Relaxed surfaces of Rb2CrF8 (Pnma)

Miller indices refer to the conventional cell with roughly a = 9.1 Å, b = 5.7 Å, c = 12.2 Å. A slab's termination, or an adsorbate's site, needn't be the most stable one. Unless it was free, the lattice is the bulk crystal's, which may come from another functional.

A (210) slab (12 Cr, 96 F and 24 Rb atoms), relaxed in r2SCAN+rVV10:
132
Lattice="12.4657 0 0 0 14.355 0 0 0 25.6845" pbc="T T F"
F 3.484 2.671 7.744
F 2.749 9.849 7.744
F 6.286 3.615 7.976
F 12.413 10.793 7.976
F 4.468 4.816 8.161
F 1.765 11.993 8.161
F 5.512 1.618 8.306
F 0.72 8.796 8.306
F 11.087 1.358 8.502
F 10.568 6.649 8.484
F 7.611 8.536 8.502
F 8.13 13.826 8.484
F 12.021 5.005 8.586
F 6.678 12.182 8.586
Cr 4.769 3.157 8.847
Cr 1.463 10.334 8.847
Rb 2.119 6.388 9.09
Rb 4.114 13.565 9.09
Rb 0.843 2.552 9.212
F 9.444 4.82 9.224
Rb 5.39 9.73 9.212
F 9.255 11.998 9.224
Rb 7.026 6.151 9.319
Rb 11.672 13.328 9.319
Rb 8.649 2.099 9.537
Rb 10.049 9.276 9.537
F 3.34 3.9 9.826
F 2.893 11.077 9.826
Cr 10.951 5.534 9.933
Cr 7.748 12.712 9.933
F 4.22 1.883 10.066
F 2.013 9.06 10.066
F 5.715 3.721 10.219
F 10.995 3.702 10.244
F 0.518 10.898 10.219
F 7.704 10.879 10.244
F 1.717 0.105 10.346
F 11.927 7.02 10.257
F 4.516 7.283 10.346
F 6.772 14.198 10.257
F 9.544 6.738 10.494
F 9.154 13.916 10.494
F 0.381 4.986 10.746
F 5.852 12.164 10.746
F 12.292 0.74 11.492
F 6.407 7.918 11.492
F 10.771 5.43 11.736
F 7.928 12.607 11.736
F 1.794 1.9 11.777
F 3.175 6.265 11.754
F 4.439 9.077 11.777
F 3.058 13.443 11.754
F 8.151 3.903 11.946
F 5.609 5.855 11.934
F 10.547 11.08 11.946
F 0.624 13.033 11.934
F 6.866 2.076 12.085
F 11.832 9.253 12.085
Cr 1.619 0.132 12.237
Cr 4.614 7.309 12.237
F 9.263 1.985 12.45
F 9.435 9.162 12.45
Rb 4.057 3.514 12.612
Rb 2.176 10.691 12.612
Rb 11.847 3.146 12.836
Rb 0.619 6.855 12.848
Rb 6.852 10.324 12.836
Rb 5.614 14.033 12.848
Rb 8.409 6.488 13.072
Rb 10.29 13.666 13.072
F 3.031 0.84 13.234
F 3.202 8.017 13.234
Cr 7.852 2.692 13.448
Cr 10.847 9.87 13.448
F 0.634 0.749 13.599
F 5.599 7.926 13.599
F 4.314 6.099 13.738
F 1.918 13.276 13.738
F 6.857 4.146 13.75
F 11.842 11.324 13.75
F 8.027 0.925 13.907
F 9.291 3.736 13.93
F 1.695 4.572 13.949
F 10.672 8.102 13.907
F 9.408 10.914 13.93
F 4.538 11.749 13.949
F 6.059 2.084 14.193
F 0.174 9.261 14.193
F 12.085 5.016 14.938
F 6.614 12.193 14.938
F 2.921 3.263 15.191
F 3.312 10.441 15.191
F 7.95 2.719 15.338
F 10.749 9.896 15.338
F 0.539 2.981 15.428
F 1.471 6.3 15.44
F 5.694 10.159 15.428
F 4.762 13.477 15.44
F 6.751 6.281 15.466
F 11.948 13.458 15.466
F 10.452 0.941 15.619
F 8.246 8.119 15.619
Cr 1.515 4.468 15.752
Cr 4.718 11.645 15.752
F 9.126 6.102 15.859
F 9.573 13.279 15.859
Rb 2.416 0.725 16.147
Rb 3.817 7.903 16.147
Rb 5.439 3.851 16.366
Rb 0.793 11.029 16.366
Rb 7.076 0.272 16.473
F 3.022 5.182 16.461
Rb 11.623 7.449 16.473
F 3.211 12.359 16.461
Rb 10.347 3.614 16.594
Rb 8.352 10.791 16.594
Cr 7.696 6.845 16.837
Cr 11.002 14.023 16.837
F 0.445 4.997 17.098
F 5.788 12.174 17.098
F 4.854 1.466 17.183
F 1.897 3.353 17.2
F 1.379 8.643 17.183
F 4.335 10.531 17.2
F 11.745 1.206 17.378
F 6.953 8.383 17.378
F 7.997 5.186 17.523
F 10.701 12.363 17.523
F 6.18 6.387 17.709
F 0.053 13.564 17.709
F 9.717 0.153 17.941
F 8.982 7.33 17.941

A (011) slab (12 Cr, 96 F and 24 Rb atoms), relaxed in r2SCAN+rVV10 with the first 50 atoms held:
132
Lattice="9.0045 0 0 0 13.6616 0 0 0 31.2015" pbc="T T F"
F 7.768 1.625 12.98
F 5.739 8.456 12.98
Rb 5.191 5.426 13.05
Rb 8.316 12.257 13.05
F 5.648 2.59 13.589
F 7.859 9.421 13.589
F 6.099 0.333 13.83
F 7.407 7.164 13.83
F 7.41 3.773 14.111
F 6.097 10.604 14.111
Rb 3.274 1.204 14.22
F 2.908 3.999 14.213
Rb 1.228 8.034 14.22
F 1.595 10.83 14.213
Cr 7.083 2.015 14.584
Cr 6.424 8.846 14.584
F 0.037 2.283 14.704
F 1.145 5.176 14.749
F 4.465 9.113 14.704
F 3.357 12.007 14.749
F 3.266 6.272 15.064
F 1.237 13.103 15.064
F 7.768 0.559 15.36
F 5.739 7.389 15.36
F 5.648 1.655 15.675
F 4.54 4.548 15.72
F 7.859 8.485 15.675
F 8.967 11.379 15.72
Cr 2.58 4.815 15.84
Cr 1.922 11.646 15.84
F 7.41 2.831 16.211
Rb 7.777 5.627 16.204
F 6.097 9.662 16.211
Rb 5.73 12.458 16.204
F 2.908 3.058 16.312
F 1.595 9.889 16.312
F 1.597 6.498 16.594
F 2.905 13.329 16.594
F 1.145 4.241 16.835
F 3.357 11.072 16.835
Rb 0.689 1.405 17.373
F 3.266 5.205 17.443
Rb 3.814 8.235 17.373
F 1.237 12.036 17.443
F 5.739 6.169 18.081
F 7.768 13 18.081
Rb 5.191 3.139 18.151
Rb 8.316 9.97 18.151
F 5.648 0.303 18.689
F 7.859 7.134 18.689
F 5.773 4.91 8.039
Rb 5.189 7.77 8.044
F 5.37 10.576 8.062
F 8.306 4.351 8.348
F 7.657 11.844 8.51
F 6.308 2.869 8.649
Rb 3.327 3.763 8.647
F 7.326 9.552 8.699
F 2.932 6.433 8.839
F 5.567 12.593 8.987
F 7.102 6.22 9.172
Rb 1.077 10.437 9.161
F 3.455 0.968 9.299
Cr 6.936 4.417 9.41
Cr 6.392 11.085 9.449
F 1.027 7.202 9.628
F 3.122 8.589 9.769
F 1.318 2.097 9.874
F 1.447 13.269 9.901
F 5.54 9.691 10.21
F 7.773 3.071 10.287
F 5.447 4.271 10.393
F 4.409 6.844 10.531
Cr 2.301 0.863 10.645
Cr 2.507 7.102 10.633
F 7.758 10.767 10.592
F 8.246 13.557 10.582
Rb 5.968 1.079 10.937
F 2.685 5.306 10.851
F 7.553 5.126 10.998
F 5.836 11.819 11.011
Rb 7.791 7.981 11.172
F 1.554 8.688 11.339
F 3.226 2.227 11.407
F 1.487 11.495 11.495
F 3.378 13.41 11.468
F 1.104 6.501 11.815
F 1.244 0.841 12.02
F 3.198 7.414 12.269
Rb 0.652 3.78 12.364
Rb 3.735 10.418 12.362
F 7.462 4.873 19.015
F 6.087 11.704 18.959
F 7.401 1.476 19.305
F 2.893 1.767 19.314
Rb 3.302 12.628 19.297
Rb 1.152 5.66 19.364
F 2.132 8.198 19.557
Cr 6.514 6.391 19.675
Cr 7.102 13.37 19.698
F 3.587 9.827 19.809
F 0.074 13.619 19.772
F 1.047 2.737 19.977
F 4.837 7 19.977
F 1.44 10.699 20.04
F 3.152 3.985 20.186
F 6.719 8.021 20.433
F 7.799 11.87 20.413
F 5.704 4.977 20.457
F 0.289 8.967 20.691
F 5.685 13.094 20.782
F 4.446 2.275 20.892
Cr 2.523 2.492 21.026
Cr 2.133 9.319 20.975
F 7.696 6.041 21.051
F 7.529 0.422 21.363
F 2.81 0.742 21.378
Rb 7.722 3.155 21.503
Rb 5.716 10.468 21.57
F 1.481 4.182 21.727
F 1.688 7.483 21.715
F 2.988 10.935 21.71
F 3.593 8.649 21.796
F 1.142 1.924 22.123
Rb 3.687 5.743 22.315
Rb 0.668 12.514 22.351
F 3.215 2.956 22.6
F 1.422 9.652 22.578
F 6.623 5.668 22.98
Rb 8.332 8.011 23.026
F 7.875 10.577 23.152
F 5.933 5.566 24.361

A (011) slab (12 Cr, 96 F and 24 Rb atoms), relaxed in r2SCAN+rVV10 with the first 50 atoms held:
132
Lattice="9.0045 0 0 0 13.6616 0 0 0 31.2015" pbc="T T F"
F 7.768 1.625 12.98
F 5.739 8.456 12.98
Rb 5.191 5.426 13.05
Rb 8.316 12.257 13.05
F 5.648 2.59 13.589
F 7.859 9.421 13.589
F 6.099 0.333 13.83
F 7.407 7.164 13.83
F 7.41 3.773 14.111
F 6.097 10.604 14.111
Rb 3.274 1.204 14.22
F 2.908 3.999 14.213
Rb 1.228 8.034 14.22
F 1.595 10.83 14.213
Cr 7.083 2.015 14.584
Cr 6.424 8.846 14.584
F 0.037 2.283 14.704
F 1.145 5.176 14.749
F 4.465 9.113 14.704
F 3.357 12.007 14.749
F 3.266 6.272 15.064
F 1.237 13.103 15.064
F 7.768 0.559 15.36
F 5.739 7.389 15.36
F 5.648 1.655 15.675
F 4.54 4.548 15.72
F 7.859 8.485 15.675
F 8.967 11.379 15.72
Cr 2.58 4.815 15.84
Cr 1.922 11.646 15.84
F 7.41 2.831 16.211
Rb 7.777 5.627 16.204
F 6.097 9.662 16.211
Rb 5.73 12.458 16.204
F 2.908 3.058 16.312
F 1.595 9.889 16.312
F 1.597 6.498 16.594
F 2.905 13.329 16.594
F 1.145 4.241 16.835
F 3.357 11.072 16.835
Rb 0.689 1.405 17.373
F 3.266 5.205 17.443
Rb 3.814 8.235 17.373
F 1.237 12.036 17.443
F 5.739 6.169 18.081
F 7.768 13 18.081
Rb 5.191 3.139 18.151
Rb 8.316 9.97 18.151
F 5.648 0.303 18.689
F 7.859 7.134 18.689
F 5.917 4.932 7.893
Rb 5.132 7.815 7.93
F 5.314 10.544 7.955
Rb 3.372 4.016 8.384
F 8.421 4.582 8.429
F 6.476 2.924 8.559
F 7.276 9.863 8.631
F 2.811 6.608 8.655
F 6.755 12.361 8.863
F 6.936 6.298 9.244
F 3.817 1.45 9.398
Cr 6.974 4.472 9.373
Rb 1.043 10.938 9.408
F 0.926 7.25 9.609
Cr 6.079 10.949 9.575
F 4.369 11.567 9.614
F 1.868 13.609 9.565
F 3.031 8.671 9.714
F 1.548 2.406 9.76
F 7.839 3.13 10.259
F 5.447 4.289 10.272
F 5.47 9.447 10.284
F 4.296 6.836 10.377
F 8.522 13.175 10.37
Cr 2.432 7.188 10.54
Cr 2.504 1.169 10.577
F 2.52 5.383 10.629
F 7.583 10.714 10.611
Rb 6.257 0.958 10.792
F 7.544 5.159 10.994
Rb 7.788 7.997 11.188
F 5.856 11.879 11.156
F 1.482 8.782 11.297
F 3.51 0.04 11.438
F 3.224 2.485 11.555
F 1.665 11.949 11.733
F 1.256 0.97 11.756
F 1.099 6.579 11.813
F 3.188 7.491 12.147
Rb 0.644 3.851 12.36
Rb 3.728 10.456 12.374
F 7.459 4.874 19.02
F 6.087 11.704 18.959
F 7.4 1.477 19.306
F 2.897 1.769 19.317
Rb 3.304 12.632 19.291
Rb 1.154 5.663 19.356
F 2.098 8.225 19.538
Cr 6.514 6.388 19.678
Cr 7.102 13.369 19.697
F 3.587 9.821 19.806
F 0.071 13.618 19.773
F 1.048 2.734 19.977
F 4.834 6.997 19.974
F 1.445 10.711 20.038
F 3.151 3.987 20.186
F 6.718 8.019 20.435
F 7.797 11.868 20.415
F 5.701 4.981 20.467
F 0.277 8.997 20.707
F 5.684 13.093 20.782
F 4.445 2.279 20.899
Cr 2.523 2.493 21.028
Cr 2.133 9.327 20.97
F 7.701 6.046 21.059
F 7.528 0.42 21.365
F 2.809 0.744 21.38
Rb 7.727 3.15 21.494
Rb 5.716 10.469 21.567
F 1.474 4.188 21.725
F 1.682 7.493 21.694
F 2.994 10.94 21.704
F 3.591 8.649 21.792
F 1.143 1.927 22.127
Rb 3.671 5.749 22.303
Rb 0.659 12.506 22.352
F 3.211 2.965 22.603
F 1.436 9.658 22.584
F 6.637 5.668 22.982
Rb 8.34 8.03 23.028
F 7.831 10.586 23.209
F 5.958 5.524 24.338

A (101) slab (8 Cr, 64 F and 16 Rb atoms), relaxed in r2SCAN+rVV10 with the first 39 atoms held:
88
Lattice="5.5898 0 0 0 15.3777 0 0 0 30.4987" pbc="T T F"
F 0.094 11.291 12.335
F 2.701 11.291 12.335
Cr 1.397 12.513 12.298
Rb 4.192 0.257 12.376
F 1.397 0.874 12.734
F 4.192 8.607 12.794
F 0.094 2.678 13.002
F 2.701 2.678 13.002
F 0.254 13.448 13.392
F 2.541 13.448 13.392
Rb 1.397 8.753 13.493
F 1.397 4.33 13.868
Rb 4.192 4.895 13.915
Cr 1.397 2.259 14.151
F 1.397 11.594 14.174
F 0.247 0.924 14.711
F 2.548 0.924 14.711
Rb 4.192 11.461 14.726
F 3.049 7.101 15.249
F 5.335 7.101 15.249
F 0.254 3.004 15.382
F 2.541 3.004 15.382
F 3.042 9.181 15.921
F 5.343 9.181 15.921
Rb 1.397 14.022 15.906
Cr 4.192 7.846 16.481
F 4.192 13.889 16.457
Rb 1.397 5.21 16.717
F 4.192 5.775 16.764
Rb 4.192 1.353 17.139
F 3.049 12.035 17.239
F 5.335 12.035 17.239
F 2.889 7.427 17.629
F 5.496 7.427 17.629
F 4.192 9.231 17.898
Rb 1.397 9.848 18.255
Cr 4.192 12.97 18.334
F 2.889 14.191 18.297
F 5.496 14.191 18.297
F 0.652 11.333 7.568
F 2.144 11.335 7.569
F 5.468 1.681 7.92
F 3.184 2.677 8.028
F 5.42 3.758 8.534
Rb 1.393 8.556 8.666
F 4.189 8.69 9.134
F 4.163 0.522 9.238
Cr 4.421 2.421 9.207
Rb 1.456 15.258 9.39
F 3.055 6.769 9.919
F 5.314 6.768 9.92
Rb 4.194 11.352 10.054
F 4.099 3.918 10.236
F 3.023 2.034 10.343
F 0.067 2.035 10.419
F 1.396 11.612 10.504
Rb 1.396 4.563 10.963
Cr 4.191 7.687 11.032
F 2.862 8.902 10.998
F 5.519 8.903 10.995
F 0.247 13.486 11.187
F 2.57 13.47 11.188
F 3.043 6.721 12.118
F 5.346 6.725 12.118
F 1.397 1.506 17.867
F 0.244 3.363 18.55
F 2.551 3.363 18.55
F 3.05 12.038 19.432
F 5.334 12.038 19.432
F 0.074 1.154 19.64
F 2.721 1.154 19.64
Cr 1.397 2.367 19.616
Rb 4.192 5.415 19.568
F 1.397 5.944 19.896
F 4.192 13.921 20.176
F 0.154 8.007 20.421
F 2.641 8.007 20.421
Rb 1.397 13.921 20.613
F 0.27 3.259 20.754
F 2.525 3.259 20.754
Rb 4.192 10.24 21.193
F 1.397 10.646 21.161
Cr 1.397 7.082 21.268
F 1.397 1.295 21.536
Rb 4.192 1.408 21.906
F 0.148 6.137 22.037
F 2.646 6.137 22.037
F 1.397 8.245 22.548

A (112) slab (12 Cr, 96 F and 24 Rb atoms), relaxed in r2SCAN+rVV10 with the first 48 atoms held:
132
Lattice="10.5984 0 0 -4.7021 15.672 0 0 0 27.3246" pbc="T T F"
F 2.179 0.679 11.728
F -2.608 11.132 11.82
F 3.717 5.077 12.143
F 3.802 10.297 12.051
F 1.303 12.937 12.112
F 3.949 1.981 12.172
F 5.666 0.323 12.486
F -1.743 14.348 12.512
Cr 3.844 0.286 12.727
F 1.697 10.821 12.736
F 4.789 12.301 12.656
F 3.296 13.897 12.696
Rb 6.467 3.102 12.784
Cr 2.967 12.078 12.756
F 1.724 5.895 12.913
F -1.878 9.265 12.896
Rb 6.048 14.889 13.167
F 8.867 1.44 13.391
F 6.762 5.838 13.397
F 5.261 7.426 13.447
F 9.086 3.733 13.617
F 0.374 2.24 13.714
Rb -1.029 6.613 13.744
Rb 2.642 8.397 13.834
Rb 6.202 10.153 13.814
F 2.574 0.639 13.934
Rb -0.725 11.938 13.903
F -0.242 14.818 14.03
F 3.583 11.124 14.201
F 4.679 1.438 14.257
F 2.082 12.712 14.251
Rb 2.796 3.661 14.481
F -3.478 12.655 14.735
F 0.124 9.285 14.752
Cr 9.703 2.592 14.921
Cr 5.877 6.472 14.892
F 7.147 7.729 14.912
Rb 2.377 15.448 14.864
F 5.549 4.654 14.952
F 4.056 6.249 14.992
F -0.011 4.202 15.135
F 7.881 2.556 15.162
F 9.597 0.897 15.476
F 7.542 5.613 15.536
F 5.128 13.473 15.505
F 5.042 8.253 15.597
F 0.854 7.419 15.828
F 0.769 2.199 15.92
F 6.882 3.102 7.286
F 5.544 15.313 7.404
F -3.898 13.264 8.24
F 6.864 4.944 8.548
F 8.72 3.138 8.646
F -2.712 15.07 8.567
F 5.872 1.791 8.71
F 4.394 8.917 8.723
Cr 6.982 3.197 9.032
F 1.054 12.429 9.006
F 4.674 13.712 8.965
Cr 6.113 14.854 8.961
F 0.607 0.964 9.144
Rb -1.027 5.943 9.092
Rb 3.114 2.145 9.484
F 1.293 4.425 9.649
F -0.883 8.735 9.61
F -2.418 10.287 9.667
F 3.328 5.286 9.927
F 3.811 8.107 9.879
Rb 1.709 9.936 9.908
Rb -1.351 13 9.932
F 5.551 3.65 10.011
Rb 5.634 11.317 10.114
Rb 2.14 14.698 10.074
F 4.849 15.585 10.082
F 1.336 6.713 10.235
F 7.474 1.952 10.255
F 7.781 4.214 10.506
F -3.91 14.151 10.499
Rb 5.852 6.456 10.855
F -0.529 15.535 10.938
F 3.099 12.186 10.963
Rb -0.494 2.548 11.128
Cr -1.77 9.365 11.117
F -0.529 10.658 11.131
Cr 2.079 5.412 11.189
F -2.09 7.522 11.154
F 6.983 9.107 11.218
F 3.136 7.16 11.45
F 0.193 5.191 11.5
F 2.009 3.695 11.693
F -0.112 8.542 11.743
F -1.636 10.068 15.885
F -3.689 14.769 15.942
F -1.953 13.121 16.249
F 5.93 11.456 16.266
F 1.837 9.43 16.408
Rb 3.443 0.28 16.517
F -1.254 7.938 16.498
Cr 0.003 9.203 16.533
F 0.35 11.034 16.541
Cr -3.792 13.059 16.507
F 9.371 3.012 16.717
F 5.749 6.377 16.675
Rb 3.267 11.786 16.946
F 2.149 4.377 17.134
F 0.998 14.195 17.131
F 6.21 0.932 17.497
F 4.012 2.943 17.556
Rb 6.688 3.933 17.553
Rb 3.261 7.338 17.639
F 3.311 14.902 17.586
Rb -0.406 5.594 17.699
Rb 6.938 8.889 17.699
F 5.549 13.408 17.721
F -3.172 11.906 17.772
F 0.639 8.287 17.978
F -0.919 9.813 18.033
F -2.942 14.21 18.024
Rb -0.136 0.673 18.129
F 4.368 9.68 18.228
F 2.313 1.907 18.428
Cr 1.794 15.135 18.458
F 7.76 6.245 18.559
Cr 2.723 3.683 18.665
F 4.159 4.822 18.667
Rb -0.76 12.487 18.699
F 0.951 3.462 19.078
F 0.217 15.32 19.202
F 2.026 13.61 19.303
F 2.145 5.255 19.409
F 7.315 0.376 19.682
F 3.304 3.174 20.203

A (013) slab (16 Cr, 128 F and 32 Rb atoms), relaxed in r2SCAN+rVV10 with the first 68 atoms held:
176
Lattice="9.0045 0 0 0 20.8952 0 0 0 29.2972" pbc="T T F"
Rb 3.274 6.021 12.219
Rb 1.228 16.468 12.219
F 5.648 7.539 12.345
F 7.859 17.986 12.345
F 3.357 1.434 12.649
F 1.145 11.881 12.649
Rb 5.73 2.951 12.775
Rb 7.777 13.399 12.775
F 7.768 4.902 12.898
Cr 7.083 6.552 12.933
F 5.739 15.349 12.898
Cr 6.424 16.999 12.933
F 0.037 6.726 13.168
F 4.465 17.174 13.168
Rb 5.191 10.277 13.26
Rb 8.316 20.725 13.26
F 7.41 8.316 13.378
F 6.097 18.764 13.378
F 2.905 3.521 13.541
F 1.597 13.968 13.541
F 2.908 8.464 13.577
F 1.595 18.912 13.577
F 1.237 1.978 13.651
F 5.648 5.704 13.709
F 3.266 12.426 13.651
F 7.859 16.152 13.709
F 1.145 9.23 14.62
F 3.357 19.677 14.62
F 7.768 2.508 14.678
F 5.739 12.956 14.678
F 6.099 0.965 14.788
F 7.41 6.47 14.751
F 7.407 11.413 14.788
F 6.097 16.917 14.751
F 2.908 6.618 14.95
F 1.595 17.065 14.95
Rb 0.689 4.657 15.069
Rb 3.814 15.104 15.069
F 4.54 8.207 15.16
F 8.967 18.655 15.16
Cr 2.58 8.382 15.395
F 3.266 10.032 15.43
Cr 1.922 18.83 15.395
F 1.237 20.48 15.43
Rb 3.274 1.535 15.554
Rb 1.228 11.982 15.554
F 5.648 3.053 15.68
F 7.859 13.5 15.68
F 1.145 7.395 15.983
F 3.357 17.843 15.983
Rb 7.777 8.913 16.109
Rb 5.73 19.361 16.109
F 7.768 0.415 16.233
F 5.739 10.863 16.233
Cr 7.083 2.065 16.268
Cr 6.424 12.513 16.268
F 0.037 2.24 16.503
F 4.465 12.688 16.503
Rb 5.191 5.791 16.594
Rb 8.316 16.238 16.594
F 7.41 3.83 16.713
F 6.097 14.278 16.713
F 2.908 3.978 16.912
F 1.597 9.482 16.875
F 1.595 14.426 16.912
F 2.905 19.93 16.875
F 5.648 1.218 17.043
F 7.859 11.665 17.043
F 2.355 5.769 7.472
F 2.147 16.217 7.472
F 5.813 1.123 7.752
F 3.363 7.811 7.785
F 7.693 11.571 7.752
F 1.139 18.259 7.785
F 0.441 6.563 8.177
F 4.061 17.01 8.177
F 6.2 4.825 8.353
F 7.307 15.272 8.353
Rb 4 3.449 8.471
Rb 0.502 13.896 8.471
F 1.313 8.587 8.578
F 5.973 9.968 8.635
F 3.189 19.034 8.578
F 7.533 20.416 8.635
Cr 2.082 6.996 8.741
Cr 2.42 17.443 8.741
Rb 1.231 0.154 8.894
Rb 3.272 10.602 8.894
F 7.823 1.59 9.197
F 5.684 12.038 9.197
Rb 5.907 7.265 9.265
F 7.955 9.44 9.336
Rb 7.6 17.713 9.265
F 5.551 19.888 9.336
Cr 6.256 0.656 9.371
Cr 7.251 11.103 9.371
F 3.388 5.927 9.458
F 1.114 16.375 9.458
F 4.435 0.826 9.732
F 0.068 11.273 9.732
F 5.974 2.359 10.028
Rb 8.266 4.319 9.984
F 7.533 12.806 10.028
Rb 5.241 14.767 9.984
F 2.973 8.102 10.093
F 1.529 18.549 10.093
F 1.611 2.558 10.187
F 2.891 13.006 10.187
F 1.276 6.529 10.268
F 3.226 16.976 10.268
F 6.679 0.257 11.048
F 6.827 10.704 11.048
F 3.377 3.268 11.282
F 7.776 7.02 11.328
F 1.125 13.716 11.282
F 5.731 17.467 11.328
F 6.11 5.466 11.457
F 7.397 15.913 11.457
F 1.62 0.669 11.555
F 2.883 11.117 11.555
F 0 2.256 11.806
Rb 0.675 9.143 11.784
F 4.502 12.704 11.806
Rb 3.827 19.591 11.784
Cr 1.921 2.444 12.065
F 1.256 4.102 12.071
Cr 2.582 12.891 12.065
F 3.247 14.549 12.071
F 3.265 7.946 16.988
F 1.237 18.393 16.988
F 1.26 5.084 17.871
F 3.242 15.532 17.871
F 7.408 1.986 18.061
F 5.726 8.445 18.07
F 6.099 12.434 18.061
F 7.78 18.893 18.07
F 3.094 2.159 18.311
F 7.433 6.905 18.251
F 1.409 12.606 18.311
F 6.074 17.352 18.251
F 4.606 3.821 18.516
F 8.901 14.268 18.516
Rb 0.69 0.308 18.614
Rb 3.813 10.756 18.614
Cr 2.658 3.995 18.72
Cr 1.844 14.442 18.72
F 1.172 3.026 18.839
F 3.353 5.635 18.767
F 3.33 13.473 18.839
F 1.15 16.083 18.767
F 7.787 9.064 18.941
F 5.72 19.511 18.941
Rb 1.319 7.608 19.083
Rb 3.183 18.055 19.083
Rb 7.872 4.292 19.579
Cr 6.501 7.953 19.602
Rb 5.635 14.74 19.579
Cr 7.006 18.4 19.602
F 5.775 6.349 19.714
F 7.732 16.797 19.714
Rb 5.14 1.224 19.948
Rb 8.367 11.671 19.948
F 1.536 10.109 19.958
F 2.967 20.557 19.958
F 1.625 4.915 20.084
F 4.834 8.327 20.116
F 2.878 15.362 20.084
F 8.673 18.775 20.116
F 3.229 3.426 20.288
F 1.273 13.873 20.288
F 7.773 1.671 20.463
F 7.785 7.139 20.547
F 5.733 12.118 20.463
F 5.721 17.586 20.547
F 6.72 9.107 20.904
F 6.787 19.554 20.904

A (112) slab (12 Cr, 96 F and 24 Rb atoms), relaxed in r2SCAN+rVV10 with the first 48 atoms held:
132
Lattice="10.5984 0 0 -4.7021 15.672 0 0 0 27.6479" pbc="T T F"
F 2.179 0.679 11.728
F -2.608 11.132 11.82
F 3.717 5.077 12.143
F 3.802 10.297 12.051
F 1.303 12.937 12.112
F 3.949 1.981 12.172
F 5.666 0.323 12.486
F -1.743 14.348 12.512
Cr 3.844 0.286 12.727
F 1.697 10.821 12.736
F 4.789 12.301 12.656
F 3.296 13.897 12.696
Rb 6.467 3.102 12.784
Cr 2.967 12.078 12.756
F 1.724 5.895 12.913
F -1.878 9.265 12.896
Rb 6.048 14.889 13.167
F 8.867 1.44 13.391
F 6.762 5.838 13.397
F 5.261 7.426 13.447
F 9.086 3.733 13.617
F 0.374 2.24 13.714
Rb -1.029 6.613 13.744
Rb 2.642 8.397 13.834
Rb 6.202 10.153 13.814
F 2.574 0.639 13.934
Rb -0.725 11.938 13.903
F -0.242 14.818 14.03
F 3.583 11.124 14.201
F 4.679 1.438 14.257
F 2.082 12.712 14.251
Rb 2.796 3.661 14.481
F -3.478 12.655 14.735
F 0.124 9.285 14.752
Cr 9.703 2.592 14.921
Cr 5.877 6.472 14.892
F 7.147 7.729 14.912
Rb 2.377 15.448 14.864
F 5.549 4.654 14.952
F 4.056 6.249 14.992
F -0.011 4.202 15.135
F 7.881 2.556 15.162
F 9.597 0.897 15.476
F 7.542 5.613 15.536
F 5.128 13.473 15.505
F 5.042 8.253 15.597
F 0.854 7.419 15.828
F 0.769 2.199 15.92
F 6.843 3.084 7.288
F 5.536 15.344 7.471
F -3.905 13.281 8.246
F 6.816 4.933 8.534
F 8.685 3.136 8.627
F -2.707 15.067 8.604
F 5.84 1.793 8.734
Cr 6.951 3.2 9.032
Rb -1.084 5.958 9.006
F 4.683 13.717 9.008
Cr 6.123 14.849 9.011
F 1.113 12.296 9.098
F 0.62 0.95 9.221
Rb 3.084 2.2 9.508
F 4.488 8.844 9.456
F 1.185 4.342 9.638
F -0.868 8.695 9.63
F -2.373 10.273 9.671
F 3.282 5.141 9.928
F 1.375 6.638 9.905
F 5.545 3.655 10.027
Rb 1.905 9.629 9.956
Rb 5.587 11.202 10.012
Rb -1.323 12.946 9.955
Rb 2.146 14.676 10.083
F 4.869 15.566 10.16
F 7.463 1.959 10.252
F 7.765 4.224 10.477
F -3.886 14.123 10.522
Rb 5.617 6.68 10.701
F -0.531 15.533 10.942
F 3.09 12.173 10.974
Rb -0.514 2.616 11.131
Cr 2.028 5.485 11.144
Cr -1.758 9.334 11.116
F -2.102 7.503 11.162
F 7.015 9.113 11.218
F -0.497 10.595 11.152
F 0.19 5.397 11.426
F 2.916 7.085 11.369
F 1.944 3.775 11.709
F -0.108 8.477 11.77
F -1.645 10.074 15.878
F -3.698 14.775 15.939
F -1.944 13.153 16.221
F 5.929 11.466 16.279
F 1.83 9.437 16.43
Rb 3.462 0.263 16.517
F -1.257 7.955 16.496
Cr 0.004 9.216 16.532
F 0.348 11.048 16.485
Cr -3.782 13.066 16.504
F 9.375 3.017 16.706
F 5.755 6.377 16.673
Rb 3.228 11.87 16.947
F 2.132 4.428 17.126
F 1.08 14.327 17.171
F 6.083 0.92 17.396
F 3.976 2.984 17.488
Rb 6.698 3.875 17.565
Rb 3.257 7.348 17.636
F 3.299 14.895 17.62
Rb -0.431 5.604 17.692
Rb 6.939 8.921 17.692
F -3.129 11.913 17.743
F 5.563 13.409 17.72
F 0.619 8.277 17.977
F -0.886 9.856 18.018
F -2.939 14.208 18.01
Rb -0.136 0.678 18.14
F 4.357 9.706 18.192
F 2.328 1.929 18.426
Cr 2.722 3.701 18.637
F 4.162 4.833 18.64
F 7.732 6.254 18.55
Rb -0.67 12.592 18.642
Cr 1.893 15.351 18.616
F 7.707 1.085 18.914
F 0.953 3.483 19.044
F 0.159 15.414 19.02
F 2.028 13.617 19.114
F 2.151 5.269 19.402
F 3.309 3.207 20.177
F 2.002 15.466 20.36
